Relaxed surfaces of AgCr2F7 (C2/c)

Miller indices refer to the conventional cell with roughly a = 19.0 Å, b = 5.0 Å, c = 5.4 Å, beta = 95.3°. A slab's termination, or an adsorbate's site, needn't be the most stable one. Unless it was free, the lattice is the bulk crystal's, which may come from another functional.

A (100) slab (4 Ag, 8 Cr and 28 F atoms), relaxed in r2SCAN:
40
Lattice="4.9447 0 0 0 5.2848 0 0 0 33.6034" pbc="T T F"
Ag 1.089 0.517 7.858
F 3.338 0.121 8.346
F 1.681 2.749 8.366
F 4.633 1.854 9.757
F 0.354 4.518 9.771
Cr 3.709 0.232 10.179
Cr 1.258 2.875 10.169
F 2.14 1.229 10.572
F 2.814 3.889 10.59
F 4.299 0.38 11.996
F 0.654 3.022 11.992
F 2.792 2.148 13.354
F 2.154 4.792 13.356
Cr 3.697 0.533 13.806
Cr 1.25 3.175 13.802
F 0.317 1.556 14.278
F 4.63 4.198 14.278
F 3.178 0.635 15.598
F 1.77 3.277 15.594
Ag 1.229 1.226 16.797
Ag 3.716 3.863 16.797
F 4.242 1.824 18.013
F 0.705 4.467 18.009
F 2.157 0.905 19.331
F 2.789 3.547 19.33
Cr 3.721 1.928 19.807
Cr 1.224 4.571 19.802
F 4.626 0.311 20.252
F 0.32 2.955 20.254
F 3.126 2.082 21.616
F 1.826 4.724 21.612
F 0.341 1.216 23.018
F 4.612 3.875 23.037
Cr 3.73 2.23 23.439
Cr 1.236 4.873 23.43
F 2.825 0.587 23.837
F 2.16 3.25 23.852
F 4.152 2.356 25.242
F 0.865 4.983 25.263
Ag 3.56 4.588 25.75

A (100) slab (4 Ag, 8 Cr and 28 F atoms), relaxed in r2SCAN with the first 20 atoms held:
40
Lattice="4.9447 0 0 0 5.2848 0 0 0 32.3931" pbc="T T F"
F 3.083 2.078 12.001
F 1.862 4.72 12.001
F 0.314 1.204 13.35
F 4.63 3.847 13.35
Cr 3.719 2.234 13.803
Cr 1.226 4.877 13.803
F 2.784 0.62 14.287
F 2.16 3.262 14.287
F 4.249 2.336 15.591
F 0.695 4.979 15.591
Ag 3.709 0.285 16.802
Ag 1.236 2.927 16.802
F 1.777 0.876 18.012
F 3.168 3.518 18.012
F 0.312 2.593 19.317
F 4.633 5.235 19.317
Cr 1.247 0.978 19.801
Cr 3.698 3.62 19.801
F 2.787 2.008 20.253
F 2.158 4.651 20.253
Ag 1.678 2.308 7.477
Ag 3.27 4.953 7.477
F 4.282 1.746 8.419
F 0.667 4.388 8.419
F 2.158 0.882 9.741
F 2.788 3.525 9.741
Cr 3.735 1.906 10.22
Cr 1.211 4.548 10.22
F 4.616 0.28 10.668
F 0.33 2.922 10.668
F 0.632 1.135 21.591
F 4.312 3.777 21.592
F 2.73 0.212 22.9
F 2.213 2.854 22.9
Cr 1.257 1.276 23.436
Cr 3.686 3.919 23.436
F 4.671 2.314 23.783
F 0.271 4.957 23.784
F 1.823 1.387 25.056
F 3.117 4.029 25.056
